Relaxed structures: In0.25Ga0.75As0.4375P0.5625/AlP on GaAs(001)

Each layer is strained to the substrate's lattice, and an alloy is one quasirandom cell.

A superlattice of the two layers (Al24As11Ga18In6P37), relaxed in r2SCAN:
96
Lattice="7.9917 0 0 0 7.9917 0 0 0 32.6801" pbc="T T T"
Ga 0.005 7.951 0.595
Ga 3.988 7.964 0.646
Ga 0.04 4.048 0.668
Ga 3.949 4.04 0.688
P 1.986 4.107 2.041
As 5.998 4.089 2.047
As 1.97 7.901 2.025
As 6.018 7.902 2.008
In 1.936 2.042 3.492
In 6.055 1.982 3.545
Ga 1.975 5.968 3.517
Ga 6.008 6.012 3.536
P 3.997 6.063 4.829
P 7.981 5.979 4.902
As 3.978 1.909 5.045
P 0.018 2.014 5.117
Ga 0.03 7.938 6.3
Ga 7.979 4.048 6.354
In 4.023 4.088 6.413
Ga 3.962 7.878 6.355
P 1.882 4.105 7.741
P 1.974 7.863 7.655
As 6.016 7.964 7.746
P 6.12 4.009 7.83
In 1.943 1.968 9.095
Ga 1.92 6.004 9.102
Ga 6.065 2.028 9.165
Ga 6.071 5.956 9.157
P 0.016 6.001 10.507
As 3.98 5.978 10.454
As 4.073 2.012 10.593
P 7.923 1.994 10.634
Ga 0.034 4.052 11.887
Ga 4.013 7.939 11.909
Ga 7.976 7.94 11.872
Ga 3.952 4.05 11.955
P 1.974 4.098 13.273
As 6.009 4.113 13.29
As 1.986 7.895 13.272
As 6.007 7.873 13.308
In 1.953 2.04 14.737
In 6.039 2.003 14.777
Ga 1.987 5.953 14.761
Ga 6.002 5.985 14.837
P 3.978 5.98 16.139
P 0.016 5.983 16.156
P 0.013 2.002 16.337
As 3.983 2.003 16.321
Al 0.012 7.951 17.537
Al 0.005 4.032 17.553
Al 3.991 4.075 17.58
Al 3.983 7.905 17.562
P 1.992 4.029 18.884
P 6 4.031 18.874
P 1.992 7.957 18.879
P 5.999 7.956 18.855
Al 1.999 1.997 20.162
Al 5.992 1.994 20.15
Al 1.99 5.994 20.224
Al 6.002 5.998 20.214
P 3.998 1.998 21.481
P 7.989 1.997 21.479
P 3.998 5.996 21.518
P 7.989 5.996 21.532
Al 3.997 0.008 22.815
Al 7.991 0.011 22.818
Al 3.997 3.99 22.814
Al 7.99 3.986 22.817
P 1.998 0.006 24.13
P 5.993 0.006 24.131
P 1.998 3.993 24.131
P 5.993 3.993 24.132
Al 1.997 1.998 25.447
Al 5.994 1.999 25.445
Al 1.997 5.998 25.445
Al 5.994 5.997 25.443
P 3.997 1.998 26.754
P 7.99 1.999 26.758
P 3.997 5.999 26.762
P 7.99 5.999 26.766
Al 3.999 0.01 28.077
Al 7.987 0.01 28.082
Al 3.996 3.991 28.065
Al 7.99 3.993 28.073
P 2 0.017 29.388
P 5.99 0.018 29.408
P 2.002 3.986 29.377
P 5.988 3.986 29.383
Al 2 2.006 30.72
Al 5.988 2.016 30.739
Al 2.004 5.993 30.664
Al 5.985 5.985 30.68
P 0.007 5.98 31.948
P 0.009 2.019 32.042
P 3.986 5.99 31.983
P 3.983 2.015 32.059
